Relaxed crystal structures

AgHgAuI4 (I-4), relaxed in r2SCAN+rVV10:
{"group": "I-4", "cell": {"a": 6.289, "c": 12.659}, "sites": [["Ag", "2a", 0, 0, 0], ["Au", "2c", 0, 0.5, 0.25], ["Hg", "2b", 0, 0, 0.5], ["I", "8g", 0.2308, 0.2679, 0.8633]]}

Hg2GaTe3I (P1), relaxed in r2SCAN+rVV10:
{"group": "P1", "cell": {"a": 6.193, "b": 6.261, "c": 7.631, "alpha": 114.95, "beta": 114.94, "gamma": 88.35}, "sites": [["Hg", "1a", 0.2809, 0.676, 0.4412], ["Hg", "1a", 0.5814, 0.5928, 0.0409], ["Ga", "1a", 0, 0, 0], ["Te", "1a", 0.4049, 0.9508, 0.2809], ["Te", "1a", 0.6998, 0.5955, 0.7311], ["Te", "1a", 0.87, 0.3436, 0.2604], ["I", "1a", 0.1312, 0.12, 0.7597]]}

Hg2ZnTe2I2 (P1), relaxed in r2SCAN+rVV10:
{"group": "P1", "cell": {"a": 6.181, "b": 6.232, "c": 7.807, "alpha": 112.59, "beta": 115.35, "gamma": 89.1}, "sites": [["Hg", "1a", 0.2523, 0.8771, 0.514], ["Hg", "1a", 0.3847, 0.5014, 0.0189], ["Zn", "1a", 0, 0, 0], ["Te", "1a", 0.0212, 0.1361, 0.728], ["Te", "1a", 0.4131, 0.9562, 0.2664], ["I", "1a", 0.6192, 0.6478, 0.767], ["I", "1a", 0.8814, 0.3779, 0.2442]]}
